Relaxed crystal structures

Co2(PO4)(OH) (Pnnm), relaxed in r2SCAN+U:
{"group": "Pnnm", "cell": {"a": 8.11, "b": 8.337, "c": 5.983}, "sites": [["Co", "4e", 0, 0, 0.2457], ["Co", "4g", 0.3602, 0.1288, 0.5], ["P", "4g", 0.2472, 0.2582, 0], ["O", "4g", 0.3846, 0.3748, 0.5], ["O", "4g", 0.4119, 0.3521, 0], ["O", "4g", 0.1089, 0.3861, 0], ["O", "8h", 0.2312, 0.1511, 0.2091], ["H", "4g", 0.2737, 0.4166, 0.5]]}

Co2O(PO4) (P1), relaxed in r2SCAN+U:
{"group": "P1", "cell": {"a": 4.916, "b": 5.009, "c": 7.956, "alpha": 106.93, "beta": 104.91, "gamma": 93.46}, "sites": [["Co", "1a", 0, 0, 0], ["Co", "1a", 0.0154, 0.1583, 0.6572], ["Co", "1a", 0.5138, 0.6487, 0.6616], ["Co", "1a", 0.567, 0.1814, 0.2036], ["P", "1a", 0.4141, 0.8428, 0.3806], ["P", "1a", 0.6218, 0.4567, 0.9611], ["O", "1a", 0.1785, 0.4473, 0.6223], ["O", "1a", 0.2184, 0.9149, 0.221], ["O", "1a", 0.3038, 0.906, 0.5526], ["O", "1a", 0.3379, 0.2785, 0.937], ["O", "1a", 0.4685, 0.5377, 0.3526], ["O", "1a", 0.6185, 0.7773, 0.0229], ["O", "1a", 0.6971, 0.0374, 0.4214], ["O", "1a", 0.7061, 0.4021, 0.7793], ["O", "1a", 0.845, 0.3575, 0.0986], ["O", "1a", 0.8557, 0.8861, 0.7439]]}

Co2O(PO4) (C2/c), relaxed in PBE0:
{"group": "C2/c", "cell": {"a": 7.533, "b": 7.564, "c": 6.996, "beta": 119.91}, "sites": [["Co", "4a", 0, 0, 0], ["Co", "4d", 0.75, 0.25, 0], ["P", "4e", 0, 0.62, 0.25], ["O", "4e", 0, 0.0938, 0.25], ["O", "8f", 0.3123, 0.9993, 0.1321], ["O", "8f", 0.4657, 0.24, 0.4053]]}

ZnCoO(PO4) (C2/c), relaxed in r2SCAN+U:
{"group": "C2/c", "cell": {"a": 7.537, "b": 7.587, "c": 7.012, "beta": 119.97}, "sites": [["Co", "4a", 0, 0, 0], ["Zn", "4d", 0.75, 0.25, 0], ["P", "4e", 0, 0.62, 0.25], ["O", "4e", 0, 0.0928, 0.25], ["O", "8f", 0.3122, 0.9986, 0.135], ["O", "8f", 0.4684, 0.2394, 0.4078]]}

Co2O(PO4) (P4122), relaxed in r2SCAN+U:
{"group": "P4_122", "cell": {"a": 5.357, "c": 12.136}, "sites": [["Co", "4a", 0, 0.2342, 0], ["Co", "4b", 0.5, 0.2363, 0], ["P", "4c", 0.2593, 0.2593, 0.375], ["O", "4c", 0.7801, 0.7801, 0.375], ["O", "8d", 0.2534, 0.4969, 0.058], ["O", "8d", 0.2544, 0.9781, 0.055]]}

Co2O(PO4) (Pnma), relaxed in r2SCAN+U:
{"group": "Pnma", "cell": {"a": 7.213, "b": 6.453, "c": 7.395}, "sites": [["Co", "4a", 0, 0, 0], ["Co", "4c", 0.3405, 0.75, 0.2159], ["P", "4c", 0.3773, 0.25, 0.1362], ["O", "4c", 0.1005, 0.75, 0.1517], ["O", "4c", 0.1989, 0.25, 0.0176], ["O", "4c", 0.5487, 0.25, 0.0208], ["O", "8d", 0.3704, 0.4414, 0.2616]]}

Co2(PO4)(OH) (Cc), relaxed in r2SCAN+U:
{"group": "Cc", "cell": {"a": 7.48, "b": 7.574, "c": 7.628, "beta": 118.71}, "sites": [["Co", "4a", 0, 0.0077, 0], ["Co", "4a", 0.7174, 0.2565, 0.9329], ["P", "4a", 0.4903, 0.1236, 0.2223], ["O", "4a", -0.0301, 0.1198, 0.2284], ["O", "4a", 0.3043, 0.0087, 0.0881], ["O", "4a", 0.6739, 0.003, 0.35], ["O", "4a", 0.4378, 0.2407, 0.3566], ["O", "4a", 0.5536, 0.2455, 0.0983], ["H", "4a", 0.8418, 0.1514, 0.2238]]}

CoPO4 (C2221), relaxed in r2SCAN+U:
{"group": "C222_1", "cell": {"a": 7.351, "b": 7.185, "c": 6.538}, "sites": [["Co", "4b", 0, 0.1805, 0.25], ["P", "4a", 0.3131, 0, 0], ["O", "8c", 0.1951, 0.0269, 0.1923], ["O", "8c", 0.434, 0.1718, 0.9685]]}

CoPO4·H2O (C2/c), relaxed in r2SCAN+U:
{"group": "C2/c", "cell": {"a": 6.781, "b": 7.611, "c": 7.588, "beta": 118.96}, "sites": [["Co", "4b", 0, 0.5, 0], ["P", "4e", 0, 0.1684, 0.25], ["O", "8f", 0.1848, 0.0569, 0.4117], ["O", "8f", 0.1075, 0.2886, 0.1529], ["O", "4e", 0, 0.6377, 0.25], ["H", "8f", 0.136, 0.7142, 0.299]]}

CoPO4·H2O (C2/c), relaxed in r2SCAN+U:
{"group": "C2/c", "cell": {"a": 6.558, "b": 7.936, "c": 7.582, "beta": 118.24}, "sites": [["Co", "4b", 0, 0.5, 0], ["P", "4e", 0, 0.1715, 0.25], ["O", "8f", 0.191, 0.0577, 0.4052], ["O", "8f", 0.1099, 0.2786, 0.1491], ["O", "4e", 0, 0.6262, 0.25], ["H", "8f", 0.1412, 0.7008, 0.3004]]}
